Relaxed structures from a DFT study of SiHMe(OEt)2 adsorbed on hydroxylated α-Al2O3(0001), with 15.3 bridging OH per nm²

They can include metastable forms and reference structures, such as a clean host or a free molecule. Learned potentials proposed many of the starting structures, and made any amorphous part.

The free adsorbate (C5H14O2Si), relaxed in r2SCAN+rVV10:
22
C5H14O2Si
Si -0.295 1.067 -0.796
H 0.161 2.477 -0.732
C -1.394 0.714 -2.241
H -0.879 0.928 -3.178
H -2.3 1.322 -2.204
H -1.688 -0.337 -2.258
C 3.157 -0.857 -0.531
C 2.066 0.056 -0.025
O 0.988 0.058 -0.959
H 3.99 -0.883 0.173
H 3.529 -0.51 -1.496
H 2.777 -1.872 -0.656
H 1.702 -0.281 0.953
H 2.448 1.077 0.102
C -1.949 -0.405 2.48
C -1.648 -0.406 1
O -1.046 0.838 0.645
H -2.621 0.416 2.729
H -1.031 -0.283 3.055
H -2.422 -1.344 2.773
H -0.974 -1.234 0.747
H -2.57 -0.542 0.422

A slab (Al49C5H35O86Si), relaxed in r2SCAN+rVV10 with the first 35 atoms held:
176
Lattice="12.5758 0 0 -6.2879 10.891 0 0 0 31" pbc="T T F"
Al 0.001 0 5
Al 8.085 1.556 5
Al 3.594 3.112 5
Al -0.897 4.668 5
Al 7.187 6.224 5
Al 2.696 7.78 5
Al -1.796 9.335 5
O 11.002 0.59 5.137
O 1.299 1.069 5.137
O 3.871 1.453 5.137
O 6.511 2.146 5.137
O 9.383 2.625 5.137
O -0.621 3.009 5.137
O 2.019 3.702 5.137
O 4.892 4.181 5.137
O 7.464 4.565 5.137
O -2.472 5.258 5.137
O 0.401 5.737 5.137
O 2.972 6.121 5.137
O 5.612 6.814 5.137
O -4.091 7.293 5.137
O -1.519 7.677 5.137
O 1.121 8.369 5.137
O 3.994 8.848 5.137
O 6.565 9.233 5.137
O -3.37 9.925 5.137
O -0.498 10.404 5.137
O 2.074 10.789 5.137
Al 5.391 1.038 6.002
Al 0.899 2.594 6.002
Al 8.984 4.149 6.002
Al 4.492 5.705 6.002
Al 0.001 7.261 6.002
Al -4.49 8.817 6.002
Al 3.594 10.373 6.002
Al 2.696 0.519 6.28
Al 10.781 2.074 6.281
Al 6.287 3.632 6.281
Al 1.798 5.187 6.281
Al -2.693 6.742 6.28
Al 5.389 8.3 6.282
Al 0.899 9.854 6.28
O 4.277 0.065 7.279
O 6.788 0.563 7.279
O 9.597 0.935 7.279
O -0.212 1.617 7.28
O 2.301 2.113 7.278
O 5.104 2.491 7.281
O 7.866 3.181 7.284
O 10.381 3.669 7.274
O 0.616 4.041 7.276
O 3.374 4.736 7.282
O 5.888 5.229 7.28
O 8.698 5.6 7.28
O -1.113 6.285 7.277
O 1.401 6.782 7.281
O 4.204 7.157 7.283
O 6.972 7.845 7.281
O -3.088 8.336 7.276
O -0.282 8.71 7.279
O 2.476 9.405 7.282
O 4.992 9.895 7.276
O -4.77 10.266 7.278
Al -0.896 4.662 8.142
Al 8.085 1.558 8.152
Al 3.592 3.115 8.154
Al 7.184 6.226 8.15
Al 2.693 7.786 8.16
Al -1.792 9.333 8.15
Al -6.283 10.884 8.154
Al 5.39 1.04 8.608
Al 0.902 2.581 8.611
Al 8.976 4.152 8.609
Al 4.484 5.716 8.613
Al 0.008 7.254 8.609
Al -4.487 8.815 8.61
Al 3.591 10.379 8.613
O 8.355 0.14 9.465
O 11.191 0.478 9.465
O 1.126 0.957 9.471
O 3.874 1.661 9.468
O 6.685 2.051 9.473
O 9.197 2.524 9.461
O -0.623 3.215 9.455
O 2.204 3.573 9.468
O 4.692 4.084 9.468
O 7.455 4.805 9.469
O -2.29 5.13 9.467
O 0.213 5.618 9.458
O 2.966 6.34 9.483
O 5.793 6.717 9.473
O 8.314 7.186 9.465
O -1.512 7.874 9.465
O 1.308 8.257 9.469
O 3.805 8.748 9.459
O 6.571 9.462 9.456
O -3.174 9.79 9.469
O -0.685 10.298 9.461
Al 2.716 0.488 10.389
Al 10.78 2.054 10.386
Al 6.273 3.667 10.383
Al 1.793 5.172 10.387
Al -2.681 6.715 10.394
Al 5.393 8.334 10.395
Al 0.907 9.874 10.372
Al 0.001 0.025 10.734
Al 8.067 1.617 10.723
Al 3.574 3.088 10.728
Al -0.915 4.633 10.704
Al 7.183 6.275 10.717
Al 2.706 7.799 10.74
Al -1.794 9.295 10.722
H 4.924 0.393 11.648
O 6.872 0.533 11.601
O 9.587 1.104 11.569
O -0.413 1.544 11.629
O 2.473 1.956 11.623
O 5.125 2.809 11.635
O 7.655 3.151 11.604
O 10.53 3.526 11.604
H 8.401 3.772 11.649
O 0.627 4.216 11.568
O 3.139 4.62 11.624
O 5.97 5.209 11.6
O 8.698 5.761 11.584
O -1.319 6.139 11.63
H -0.486 6.627 11.649
O 1.495 6.717 11.604
O 4.237 7.453 11.64
O 6.786 7.793 11.607
O -2.89 8.173 11.636
H 7.519 8.43 11.643
O -0.238 9.01 11.607
O 2.279 9.353 11.593
O 5.131 9.815 11.577
H 3.045 9.951 11.635
O -4.747 10.41 11.562
O -2.21 10.817 11.629
H 0.327 2.174 11.657
H 3.98 5.09 11.664
H 4.673 6.62 11.846
H 5.551 1.988 11.901
H 0.173 8.187 11.885
H 7.156 0.147 12.435
H -1.647 3.236 12.428
H 6.244 4.821 12.436
H 5.354 9.452 12.436
H 9.757 1.348 12.478
H 2.876 1.688 12.453
H 0.768 4.498 12.481
H 8.819 6.095 12.474
H 1.708 6.423 12.499
H -2.464 7.931 12.465
H -4.579 10.639 12.476
H -1.96 5.085 13.729
H 1.168 8.71 13.866
H -0.922 10.083 13.868
H 2.682 4.089 14.043
H 3.57 6.428 13.974
O 1.115 5.381 14.149
O -0.445 7.562 14.473
C 2.319 4.847 14.738
C 0.453 8.662 14.695
C -1.672 5.061 14.782
C -0.347 9.94 14.784
C 3.352 5.934 14.923
H 0.322 10.794 14.92
Si -0.134 6.053 15.009
H -1.519 4.023 15.085
H 4.281 5.508 15.308
H -2.491 5.469 15.379
H 3.005 6.689 15.633
H 1.017 8.493 15.622
H -1.033 9.909 15.633
H 2.074 4.369 15.693
H 0.332 6.106 16.424

A slab (Al49C5H35O86Si), relaxed in r2SCAN+rVV10 with the first 35 atoms held:
176
Lattice="12.5758 0 0 -6.2879 10.891 0 0 0 31" pbc="T T F"
Al 0.001 0 5
Al 8.085 1.556 5
Al 3.594 3.112 5
Al -0.897 4.668 5
Al 7.187 6.224 5
Al 2.696 7.78 5
Al -1.796 9.335 5
O 11.002 0.59 5.137
O 1.299 1.069 5.137
O 3.871 1.453 5.137
O 6.511 2.146 5.137
O 9.383 2.625 5.137
O -0.621 3.009 5.137
O 2.019 3.702 5.137
O 4.892 4.181 5.137
O 7.464 4.565 5.137
O -2.472 5.258 5.137
O 0.401 5.737 5.137
O 2.972 6.121 5.137
O 5.612 6.814 5.137
O -4.091 7.293 5.137
O -1.519 7.677 5.137
O 1.121 8.369 5.137
O 3.994 8.848 5.137
O 6.565 9.233 5.137
O -3.37 9.925 5.137
O -0.498 10.404 5.137
O 2.074 10.789 5.137
Al 5.391 1.038 6.002
Al 0.899 2.594 6.002
Al 8.984 4.149 6.002
Al 4.492 5.705 6.002
Al 0.001 7.261 6.002
Al -4.49 8.817 6.002
Al 3.594 10.373 6.002
Al 2.696 0.52 6.281
Al 10.78 2.075 6.281
Al 6.288 3.631 6.281
Al 1.798 5.187 6.281
Al -2.695 6.742 6.281
Al 5.391 8.298 6.281
Al 0.899 9.854 6.28
O 4.276 0.064 7.279
O 6.79 0.558 7.277
O 9.598 0.933 7.279
O -0.217 1.622 7.281
O 2.296 2.116 7.277
O 5.107 2.488 7.278
O 7.869 3.178 7.281
O 10.382 3.671 7.279
O 0.614 4.045 7.278
O 3.377 4.733 7.28
O 5.891 5.227 7.279
O 8.699 5.601 7.281
O -1.115 6.289 7.281
O 1.399 6.783 7.279
O 4.208 7.157 7.279
O 6.971 7.845 7.282
O -3.092 8.338 7.278
O -0.283 8.712 7.279
O 2.479 9.4 7.281
O 4.993 9.894 7.279
O -4.775 10.268 7.279
Al -0.897 4.667 8.15
Al -1.796 9.335 8.149
Al 0.003 -0.001 8.152
Al 8.085 1.554 8.15
Al 3.594 3.11 8.154
Al 7.186 6.222 8.155
Al 2.698 7.777 8.15
Al 5.386 1.04 8.611
Al 0.898 2.594 8.611
Al 8.977 4.151 8.613
Al 4.49 5.703 8.613
Al -0.002 7.263 8.61
Al -4.493 8.817 8.613
Al 3.593 10.373 8.611
O 8.363 0.12 9.465
O 11.186 0.477 9.47
O 1.11 0.963 9.465
O 3.863 1.673 9.455
O 6.699 2.03 9.465
O 9.2 2.52 9.466
O -0.621 3.234 9.465
O 2.2 3.591 9.468
O 4.702 4.072 9.462
O 7.46 4.788 9.469
O -2.29 5.146 9.471
O 0.213 5.634 9.466
O 2.971 6.345 9.464
O 5.796 6.703 9.468
O 8.298 7.188 9.471
O -1.521 7.9 9.464
O 1.305 8.258 9.469
O 3.807 8.745 9.468
O 6.565 9.455 9.468
O -3.188 9.812 9.469
O -0.682 10.299 9.463
Al 2.693 0.521 10.392
Al 10.783 2.074 10.383
Al 6.282 3.624 10.396
Al 1.799 5.184 10.383
Al -2.696 6.742 10.389
Al 5.392 8.296 10.388
Al 0.9 9.854 10.381
Al 12.557 0.018 10.723
Al 8.066 1.577 10.72
Al 3.575 3.123 10.729
Al -0.922 4.689 10.719
Al 7.162 6.239 10.729
Al 2.673 7.8 10.721
Al -1.816 9.356 10.716
O 6.947 0.443 11.621
H 4.814 0.627 11.612
O 9.608 1.1 11.57
O -0.416 1.546 11.626
O 2.442 1.998 11.599
H 0.345 2.154 11.622
O 5.119 2.654 11.551
O 7.667 3.099 11.623
O -2.04 3.554 11.616
H 8.413 3.722 11.64
O 0.618 4.22 11.577
O 3.173 4.656 11.624
O 6.015 5.116 11.589
H 3.938 5.258 11.635
O 8.705 5.768 11.576
O -1.32 6.21 11.631
O 1.553 6.666 11.616
H -0.568 6.826 11.648
O 4.212 7.328 11.572
O 6.763 7.762 11.634
O -2.936 8.226 11.617
O -0.274 8.879 11.565
O 2.273 9.323 11.631
O 5.145 9.779 11.616
H 3.03 9.933 11.649
O -4.768 10.439 11.582
O -2.21 10.882 11.611
H 7.515 8.378 11.659
H 7.371 0.116 12.419
H -1.622 3.264 12.43
H 1.977 6.375 12.427
H -2.528 7.935 12.436
H 5.555 9.49 12.435
H 9.786 1.371 12.471
H 2.771 1.76 12.476
H 5.325 2.751 12.488
H 0.745 4.539 12.471
H 6.279 4.834 12.467
H 8.865 6.048 12.477
H 4.375 7.603 12.474
H -0.097 9.124 12.472
H -4.601 10.736 12.477
H -1.563 10.446 13.722
H 2.695 3.802 13.78
H 7.6 1.921 13.948
H 0.599 2.422 13.875
H 7.655 4.371 13.957
O 3.131 1.896 14.421
O 5.695 2.559 14.37
C 2.47 3.158 14.637
C 7.078 2.462 14.742
C 0.984 2.919 14.768
C -1.339 10.662 14.771
C 7.67 3.84 14.909
H 0.46 3.871 14.892
H -0.294 10.421 14.979
Si 4.59 1.555 15.078
H 8.713 3.763 15.228
H -1.963 10.024 15.401
H 2.871 3.63 15.542
H 0.765 2.296 15.637
H 7.175 1.894 15.678
H 7.12 4.414 15.655
H 4.57 1.891 16.53

A slab (Al49C5H35O86Si), relaxed in r2SCAN+rVV10 with the first 35 atoms held:
176
Lattice="12.5758 0 0 -6.2879 10.891 0 0 0 31" pbc="T T F"
Al 0.001 0 5
Al 8.085 1.556 5
Al 3.594 3.112 5
Al -0.897 4.668 5
Al 7.187 6.224 5
Al 2.696 7.78 5
Al -1.796 9.335 5
O 11.002 0.59 5.137
O 1.299 1.069 5.137
O 3.871 1.453 5.137
O 6.511 2.146 5.137
O 9.383 2.625 5.137
O -0.621 3.009 5.137
O 2.019 3.702 5.137
O 4.892 4.181 5.137
O 7.464 4.565 5.137
O -2.472 5.258 5.137
O 0.401 5.737 5.137
O 2.972 6.121 5.137
O 5.612 6.814 5.137
O -4.091 7.293 5.137
O -1.519 7.677 5.137
O 1.121 8.369 5.137
O 3.994 8.848 5.137
O 6.565 9.233 5.137
O -3.37 9.925 5.137
O -0.498 10.404 5.137
O 2.074 10.789 5.137
Al 5.391 1.038 6.002
Al 0.899 2.594 6.002
Al 8.984 4.149 6.002
Al 4.492 5.705 6.002
Al 0.001 7.261 6.002
Al -4.49 8.817 6.002
Al 3.594 10.373 6.002
Al 2.696 0.519 6.28
Al 10.78 2.075 6.281
Al 6.289 3.631 6.281
Al 1.797 5.187 6.28
Al -2.694 6.743 6.281
Al 5.39 8.298 6.282
Al 0.899 9.854 6.281
O 4.276 0.065 7.281
O 6.789 0.559 7.279
O 9.598 0.933 7.28
O -0.217 1.62 7.28
O 2.297 2.113 7.275
O 5.107 2.489 7.278
O 7.868 3.177 7.282
O 10.381 3.671 7.278
O 0.613 4.044 7.276
O 3.378 4.734 7.278
O 5.891 5.227 7.278
O 8.699 5.601 7.28
O -1.117 6.289 7.28
O 1.399 6.783 7.278
O 4.208 7.157 7.28
O 6.97 7.845 7.282
O -3.092 8.339 7.28
O -0.284 8.713 7.279
O 2.479 9.4 7.282
O 4.992 9.894 7.279
O -4.774 10.267 7.28
Al 3.593 3.11 8.146
Al 8.086 1.554 8.15
Al -0.897 4.667 8.15
Al 7.188 6.222 8.152
Al 2.696 7.777 8.155
Al -1.795 9.335 8.152
Al -6.286 10.889 8.151
Al 5.386 1.039 8.612
Al 0.896 2.593 8.61
Al 8.98 4.151 8.611
Al 4.488 5.706 8.611
Al -0.002 7.262 8.61
Al -4.493 8.819 8.613
Al 3.59 10.371 8.612
O 8.361 0.12 9.466
O 11.184 0.476 9.47
O 1.111 0.964 9.467
O 3.868 1.676 9.46
O 6.694 2.033 9.47
O 9.196 2.52 9.466
O -0.625 3.229 9.46
O 2.204 3.593 9.452
O 4.709 4.076 9.463
O 7.463 4.788 9.467
O -2.29 5.143 9.473
O 0.208 5.629 9.457
O 2.969 6.343 9.462
O 5.796 6.699 9.472
O 8.299 7.189 9.468
O -1.519 7.901 9.466
O 1.303 8.258 9.47
O 3.806 8.742 9.471
O 6.563 9.455 9.465
O -3.187 9.814 9.472
O -0.683 10.301 9.468
Al 2.697 0.521 10.398
Al 10.778 2.073 10.38
Al 6.289 3.628 10.389
Al 1.788 5.181 10.384
Al -2.692 6.741 10.386
Al 5.389 8.296 10.387
Al 0.901 9.85 10.388
Al 12.554 0.02 10.721
Al 8.063 1.574 10.721
Al 3.572 3.134 10.709
Al -0.914 4.684 10.723
Al 7.166 6.244 10.723
Al 2.668 7.789 10.731
Al -1.819 9.359 10.722
O 6.944 0.441 11.617
O 9.606 1.101 11.57
O -0.416 1.548 11.627
O 2.44 2.01 11.587
H 0.334 2.17 11.613
O 5.109 2.656 11.565
O 7.666 3.095 11.631
O -2.037 3.551 11.621
O 0.621 4.212 11.565
O 3.172 4.655 11.611
O 6.051 5.107 11.622
H 3.907 5.29 11.606
O 8.708 5.769 11.575
O -1.315 6.213 11.625
O 1.535 6.662 11.593
H -0.553 6.819 11.631
O 4.216 7.316 11.569
O 6.764 7.765 11.632
O -2.94 8.222 11.615
O -0.281 8.885 11.581
O 2.273 9.316 11.634
O 5.143 9.778 11.615
O -4.772 10.436 11.572
O -2.221 10.876 11.634
H 4.808 0.613 11.661
H 8.421 3.708 11.652
H 7.516 8.382 11.651
H 3.029 9.926 11.652
H 7.361 0.155 12.433
H -1.599 3.233 12.415
H 6.479 4.798 12.425
H -2.524 7.931 12.43
H 5.552 9.482 12.432
H 9.761 1.386 12.47
H 2.791 1.847 12.466
H 5.249 2.898 12.481
H 0.819 4.482 12.469
H 8.859 6.057 12.475
H 1.824 6.344 12.455
H 4.377 7.568 12.478
H -0.134 9.209 12.469
H -4.604 10.706 12.474
H 4.514 5.207 13.691
H 0.934 1.961 13.848
H -1.285 4.989 13.875
H 2.852 0.289 14.069
O 1.402 5.238 14.145
H 0.232 6.905 14.119
O 2.671 2.86 14.508
C 1.602 1.93 14.716
C 4.239 5.191 14.747
C 0.371 6.029 14.758
C 2.188 0.547 14.9
C -0.917 5.247 14.869
Si 2.579 4.425 14.978
H -4.896 10.691 14.961
H 4.235 6.221 15.114
H 5 4.641 15.305
H -1.68 5.853 15.364
H -0.77 4.338 15.459
H 1.02 2.218 15.601
H 0.709 6.371 15.743
H 2.779 0.496 15.816
H 2.135 4.462 16.403

A slab (Al49C5H35O86Si), relaxed in r2SCAN+rVV10 with the first 35 atoms held:
176
Lattice="12.5758 0 0 -6.2879 10.891 0 0 0 31" pbc="T T F"
Al 0.001 0 5
Al 8.085 1.556 5
Al 3.594 3.112 5
Al -0.897 4.668 5
Al 7.187 6.224 5
Al 2.696 7.78 5
Al -1.796 9.335 5
O 11.002 0.59 5.137
O 1.299 1.069 5.137
O 3.871 1.453 5.137
O 6.511 2.146 5.137
O 9.383 2.625 5.137
O -0.621 3.009 5.137
O 2.019 3.702 5.137
O 4.892 4.181 5.137
O 7.464 4.565 5.137
O -2.472 5.258 5.137
O 0.401 5.737 5.137
O 2.972 6.121 5.137
O 5.612 6.814 5.137
O -4.091 7.293 5.137
O -1.519 7.677 5.137
O 1.121 8.369 5.137
O 3.994 8.848 5.137
O 6.565 9.233 5.137
O -3.37 9.925 5.137
O -0.498 10.404 5.137
O 2.074 10.789 5.137
Al 5.391 1.038 6.002
Al 0.899 2.594 6.002
Al 8.984 4.149 6.002
Al 4.492 5.705 6.002
Al 0.001 7.261 6.002
Al -4.49 8.817 6.002
Al 3.594 10.373 6.002
Al 2.696 0.519 6.281
Al 10.78 2.075 6.28
Al 6.288 3.631 6.281
Al 1.797 5.187 6.281
Al -2.695 6.743 6.281
Al 5.391 8.298 6.281
Al 0.898 9.854 6.28
O 4.275 0.066 7.281
O 6.788 0.559 7.277
O 9.598 0.933 7.278
O -0.216 1.621 7.281
O 2.298 2.115 7.28
O 5.106 2.489 7.279
O 7.868 3.177 7.281
O 10.382 3.671 7.278
O 0.615 4.044 7.279
O 3.377 4.733 7.281
O 5.89 5.227 7.279
O 8.699 5.6 7.281
O -1.115 6.288 7.281
O 1.398 6.782 7.277
O 4.208 7.156 7.278
O 6.97 7.845 7.281
O -3.092 8.338 7.279
O -0.284 8.712 7.278
O 2.478 9.401 7.278
O 4.993 9.895 7.278
O -4.774 10.268 7.28
Al 8.085 1.555 8.147
Al 2.696 7.778 8.147
Al 3.595 3.111 8.153
Al -0.897 4.665 8.15
Al 7.187 6.222 8.154
Al -1.796 9.334 8.152
Al -6.285 10.89 8.151
Al 5.387 1.039 8.613
Al 0.898 2.594 8.612
Al 8.978 4.151 8.612
Al 4.49 5.705 8.612
Al -0.004 7.261 8.61
Al -4.494 8.817 8.613
Al 3.592 10.374 8.609
O 8.36 0.121 9.458
O 11.187 0.478 9.468
O 1.113 0.964 9.468
O 3.871 1.677 9.47
O 6.692 2.035 9.469
O 9.199 2.519 9.463
O -0.621 3.232 9.463
O 2.203 3.589 9.469
O 4.704 4.074 9.468
O 7.459 4.787 9.467
O -2.289 5.143 9.471
O 0.214 5.631 9.465
O 2.969 6.345 9.46
O 5.795 6.702 9.468
O 8.297 7.187 9.468
O -1.523 7.899 9.465
O 1.303 8.258 9.464
O 3.806 8.746 9.461
O 6.563 9.455 9.465
O -3.188 9.813 9.47
O -0.687 10.297 9.463
Al 2.697 0.518 10.391
Al 10.783 2.073 10.384
Al 6.285 3.628 10.401
Al 1.799 5.186 10.385
Al -2.696 6.74 10.389
Al 5.389 8.296 10.385
Al 0.897 9.853 10.382
Al 12.555 0.019 10.723
Al 8.066 1.573 10.711
Al 3.573 3.132 10.726
Al -0.917 4.688 10.721
Al 7.162 6.236 10.726
Al 2.669 7.803 10.714
Al -1.819 9.355 10.725
O 6.933 0.442 11.589
O 9.605 1.098 11.565
O -0.421 1.542 11.629
O 2.446 2 11.614
H 0.336 2.152 11.649
O 5.108 2.669 11.598
O 7.673 3.096 11.618
O -2.035 3.553 11.617
H 8.413 3.727 11.623
O 0.624 4.212 11.568
O 3.172 4.66 11.626
O 6.033 5.11 11.604
H 3.93 5.269 11.633
O 8.706 5.765 11.569
O -1.316 6.211 11.627
O 1.546 6.669 11.607
H -0.563 6.827 11.642
O 4.208 7.334 11.561
O 6.764 7.761 11.633
O -2.946 8.222 11.612
O -0.277 8.877 11.566
O 2.269 9.322 11.624
O 5.143 9.778 11.613
H 3.019 9.94 11.648
O -4.769 10.434 11.571
O -2.218 10.876 11.632
H 4.822 0.601 11.657
H 7.518 8.375 11.651
H 7.295 0.163 12.434
H 2.846 1.719 12.44
H -1.615 3.243 12.423
H 1.946 6.388 12.433
H -2.562 7.943 12.447
H 5.544 9.49 12.437
H 9.774 1.343 12.474
H 5.24 2.99 12.492
H 0.796 4.471 12.473
H 6.313 4.859 12.49
H 8.847 6.04 12.475
H 4.344 7.622 12.463
H -0.102 9.127 12.473
H -4.603 10.697 12.476
H 7.383 1.949 13.584
H 8.95 3.897 13.807
H 5.703 6.736 13.811
H 4.173 5.858 13.947
H -2.166 5.902 13.953
C 4.956 6.364 14.516
H 6.13 1.186 14.564
C 7.108 1.671 14.605
H 8.794 6.251 14.63
C 9.401 4.188 14.763
O 6.073 4.254 14.793
C -2.864 5.669 14.763
H 10.324 3.609 14.886
H 7.834 0.956 15.001
H 4.517 7.212 15.049
C 5.579 5.405 15.498
Si 7.055 3.209 15.62
H -2.418 5.966 15.713
O 8.539 3.861 15.857
H 6.402 5.887 16.039
H 4.842 5.074 16.239
H 6.52 3.03 16.991

A slab (Al49H21O84), relaxed in r2SCAN+rVV10 with the first 35 atoms held:
154
Lattice="12.5758 0 0 -6.2879 10.891 0 0 0 24" pbc="T T F"
Al 0.001 0 5
Al 8.085 1.556 5
Al 3.594 3.112 5
Al -0.897 4.668 5
Al 7.187 6.224 5
Al 2.696 7.78 5
Al -1.796 9.335 5
O 11.002 0.59 5.137
O 1.299 1.069 5.137
O 3.871 1.453 5.137
O 6.511 2.146 5.137
O 9.383 2.625 5.137
O -0.621 3.009 5.137
O 2.019 3.702 5.137
O 4.892 4.181 5.137
O 7.464 4.565 5.137
O -2.472 5.258 5.137
O 0.401 5.737 5.137
O 2.972 6.121 5.137
O 5.612 6.814 5.137
O -4.091 7.293 5.137
O -1.519 7.677 5.137
O 1.121 8.369 5.137
O 3.994 8.848 5.137
O 6.565 9.233 5.137
O -3.37 9.925 5.137
O -0.498 10.404 5.137
O 2.074 10.789 5.137
Al 5.391 1.038 6.002
Al 0.899 2.594 6.002
Al 8.984 4.149 6.002
Al 4.492 5.705 6.002
Al 0.001 7.261 6.002
Al -4.49 8.817 6.002
Al 3.594 10.373 6.002
Al 2.696 0.519 6.281
Al 10.781 2.074 6.281
Al 6.288 3.632 6.282
Al 1.798 5.187 6.281
Al -2.693 6.742 6.281
Al 5.39 8.3 6.282
Al 0.899 9.855 6.281
O 4.277 0.064 7.28
O 6.788 0.562 7.28
O 9.596 0.935 7.279
O -0.212 1.619 7.282
O 2.301 2.114 7.278
O 5.105 2.491 7.281
O 7.867 3.181 7.283
O 10.382 3.669 7.276
O 0.617 4.043 7.28
O 3.375 4.736 7.282
O 5.889 5.229 7.28
O 8.699 5.599 7.28
O -1.111 6.285 7.281
O 1.401 6.782 7.283
O 4.204 7.157 7.281
O 6.972 7.845 7.28
O -3.087 8.335 7.277
O -0.282 8.71 7.281
O 2.475 9.405 7.282
O 4.992 9.896 7.276
O -4.77 10.267 7.278
Al -0.895 4.661 8.147
Al 8.085 1.559 8.153
Al 3.594 3.114 8.154
Al 7.185 6.226 8.151
Al 2.695 7.787 8.157
Al -1.793 9.333 8.153
Al -6.283 10.885 8.155
Al 5.39 1.038 8.612
Al 0.902 2.582 8.612
Al 8.976 4.152 8.611
Al 4.488 5.715 8.613
Al 0.008 7.256 8.611
Al -4.487 8.815 8.611
Al 3.591 10.382 8.613
O 8.355 0.141 9.465
O 11.192 0.481 9.463
O 1.126 0.957 9.472
O 3.874 1.661 9.469
O 6.686 2.05 9.473
O 9.199 2.525 9.463
O -0.621 3.222 9.461
O 2.206 3.575 9.468
O 4.691 4.085 9.469
O 7.455 4.804 9.466
O -2.285 5.134 9.467
O 0.217 5.625 9.475
O 2.968 6.341 9.479
O 5.794 6.716 9.472
O 8.312 7.184 9.462
O -1.51 7.874 9.47
O 1.306 8.255 9.476
O 3.807 8.748 9.454
O 6.571 9.462 9.455
O -3.173 9.79 9.468
O -0.684 10.296 9.467
Al 2.716 0.486 10.393
Al 10.782 2.057 10.39
Al 6.274 3.666 10.384
Al 1.806 5.174 10.379
Al -2.685 6.717 10.391
Al 5.395 8.332 10.397
Al 0.906 9.878 10.381
Al -0.002 0.024 10.733
Al 8.069 1.616 10.725
Al 3.577 3.086 10.73
Al -0.92 4.644 10.714
Al 7.182 6.274 10.72
Al 2.711 7.81 10.73
Al -1.791 9.296 10.729
O 6.874 0.534 11.605
O 9.591 1.106 11.567
O -0.413 1.543 11.629
O 2.468 1.958 11.619
H 0.335 2.162 11.647
O 5.127 2.805 11.63
O 7.657 3.151 11.602
O 10.528 3.534 11.604
H 8.404 3.772 11.637
O 0.633 4.211 11.559
O 3.137 4.617 11.632
O 5.97 5.206 11.6
O 8.703 5.752 11.568
O -1.325 6.147 11.648
O 1.528 6.712 11.634
O 4.235 7.455 11.635
O 6.786 7.792 11.606
O -2.913 8.178 11.615
H 7.52 8.427 11.641
O -0.24 9.01 11.627
O 2.278 9.356 11.587
O 5.129 9.815 11.574
H 3.041 9.956 11.636
O -4.751 10.412 11.562
O -2.218 10.812 11.633
H 4.915 0.385 11.682
H 3.982 5.08 11.683
H -0.498 6.642 11.661
H 5.551 1.985 11.896
H 4.665 6.626 11.865
H 0.206 8.214 11.929
H 7.156 0.145 12.439
H -1.679 3.259 12.447
H 6.239 4.82 12.439
H 5.342 9.455 12.437
H 9.764 1.324 12.482
H 2.854 1.708 12.462
H 0.823 4.4 12.477
H 8.861 6.005 12.477
H 1.925 6.444 12.469
H -2.54 7.934 12.464
H -4.582 10.637 12.477

The free adsorbate (C5H14O2Si), relaxed in r2SCAN+rVV10:
22
C5H14O2Si
Si -0.876 -0.804 0.275
H -0.469 -0.93 1.707
C -2.412 -1.746 -0.123
H -3.269 -1.354 0.428
H -2.296 -2.802 0.127
H -2.632 -1.673 -1.189
C -0.93 3.134 -0.161
C -0.249 1.807 0.076
O -1.202 0.76 -0.076
H -0.215 3.953 -0.059
H -1.735 3.285 0.558
H -1.355 3.167 -1.164
H 0.568 1.66 -0.64
H 0.183 1.775 1.085
C 2.665 -0.741 -0.064
C 1.623 -1.837 -0.113
O 0.385 -1.35 -0.618
H 2.371 0.041 0.639
H 2.788 -0.289 -1.049
H 3.628 -1.143 0.257
H 1.945 -2.642 -0.78
H 1.482 -2.27 0.884
